Relaxed structures from a DFT study of the gas-phase reaction MoOF4 + cyclo[CH2SiH2CH2SiH2] → MoO(CH2SiH2CH2SiH2F)F3; second reactant: a molecular model of a carbosilane ring of two Si, surface modeled: a low-k organosilicate

They can include metastable forms and fragments. Learned potentials proposed many of the starting structures.

A free molecule (2 C, 4 F, 8 H, 1 Mo, 1 O and 2 Si atoms, singlet), relaxed in ωB97X-D3(BJ):
18
pbc="F F F"
Mo -0.557 1.978 0.958
C -0.015 1.323 -0.947
H 0.411 2.183 -1.486
H -0.926 0.965 -1.45
Si 1.247 -0.064 -0.83
H 2.549 0.517 -0.413
H 1.405 -0.684 -2.171
C 0.701 -1.357 0.408
H 1.532 -2.072 0.527
H 0.534 -0.896 1.395
Si -0.808 -2.3 -0.131
H -1.783 -2.505 0.963
H -0.413 -3.602 -0.723
F -1.555 -1.485 -1.309
F -1.74 0.554 0.879
F 1.075 2.839 0.888
F -0.068 1.356 2.636
O -1.587 3.249 0.806

The reactants' complex (2 C, 4 F, 8 H, 1 Mo, 1 O and 2 Si atoms, singlet), relaxed in ωB97X-D3(BJ):
18
pbc="F F F"
Mo -0.69 -2.466 0.495
F -2.331 -1.634 0.507
F 1.051 -2.683 -0.063
F -0.076 -1.012 1.466
F -1.214 -3.333 -1.036
O -0.855 -3.618 1.641
C -0.95 1.613 -0.009
H -1.498 2.457 -0.451
H -1.613 1.074 0.68
Si 0.755 2.022 0.717
H 1.155 3.43 0.449
H 0.908 1.737 2.165
C 1.63 0.8 -0.442
H 2.046 -0.081 0.067
H 2.395 1.228 -1.104
Si -0.048 0.508 -1.227
H -0.169 0.886 -2.658
H -0.496 -0.927 -1.195
